Relaxed structures from a DFT study of the Σ59 (553)[1-10] symmetric tilt grain boundary in rock-salt TiC

They can include metastable forms and reference structures, such as a clean host or a free molecule. Learned potentials proposed many of the starting structures, and made any amorphous part.

The cleaved cell (44 C and 44 Ti atoms, net moment 1.8 μB), relaxed in r2SCAN:
88
Lattice="3.0601 0 0 1.53 11.7524 0 0 0 38.6188" pbc="T T F"
Ti 1.513 11.47 6.861
C 1.513 1.252 7.071
C 1.513 2.56 7.253
C 3.043 10.071 7.418
Ti 3.043 7.112 7.708
Ti 1.513 4.385 8.238
C 3.043 9.066 8.337
Ti 3.043 1.875 8.796
C 1.513 6.474 8.883
Ti 3.043 11.033 9.396
C 3.043 3.852 9.51
Ti 1.513 8.442 9.924
C 1.513 1.252 10.12
Ti 3.043 5.836 10.418
C 1.513 10.421 10.658
Ti 1.513 3.249 11.007
C 3.043 7.844 11.227
Ti 3.043 0.671 11.574
C 1.513 5.253 11.783
Ti 3.043 9.823 12.149
C 3.043 2.657 12.367
Ti 1.513 7.239 12.654
C 1.513 0.06 12.953
Ti 3.043 4.648 13.2
C 1.513 9.228 13.515
Ti 1.513 2.055 13.774
C 3.043 6.653 14.05
Ti 1.513 11.219 14.354
C 1.513 4.05 14.614
Ti 3.043 8.632 14.92
C 3.043 1.458 15.206
Ti 1.513 6.075 15.388
C 3.043 10.614 15.792
Ti 3.043 3.425 15.97
C 1.513 8.027 16.384
Ti 1.513 0.876 16.565
C 3.043 5.47 16.83
Ti 1.513 10.029 17.133
C 1.513 2.874 17.501
Ti 3.043 7.419 17.747
Ti 1.513 4.905 18.007
C 3.043 0.279 18.051
C 3.043 9.388 18.691
Ti 3.043 2.278 18.864
C 1.513 6.56 19.347
Ti 3.043 11.484 19.309
C 3.043 9.442 20.047
C 1.513 1.483 20.312
Ti 1.513 4.777 20.604
Ti 3.043 7.301 20.84
C 1.513 2.683 20.951
Ti 1.513 9.818 21.599
C 3.043 5.335 21.806
Ti 1.513 0.761 22.272
C 1.513 7.92 22.29
Ti 3.043 3.379 22.76
C 3.043 10.526 22.874
Ti 1.513 5.97 23.258
C 3.043 1.373 23.462
Ti 3.043 8.495 23.778
C 1.513 3.944 24.057
Ti 1.513 11.086 24.36
C 3.043 6.543 24.619
Ti 1.513 1.98 24.969
C 1.513 9.117 25.153
Ti 3.043 4.56 25.502
C 3.043 11.719 25.731
Ti 1.513 7.144 26.028
C 3.043 2.56 26.329
Ti 3.043 9.712 26.563
C 1.513 5.148 26.908
Ti 3.043 0.549 27.081
C 3.043 7.748 27.459
Ti 1.513 3.177 27.761
C 1.513 10.319 27.962
Ti 3.043 5.765 28.242
C 1.513 1.165 28.58
Ti 1.513 8.351 28.805
C 3.043 3.697 29.228
Ti 3.043 10.94 29.311
C 1.513 6.386 29.716
Ti 3.043 1.641 29.824
C 3.043 9.028 30.4
Ti 1.513 4.506 30.591
C 1.513 11.561 30.722
Ti 3.043 6.912 30.985
Ti 1.513 9.819 31.489
C 3.043 5.154 31.758
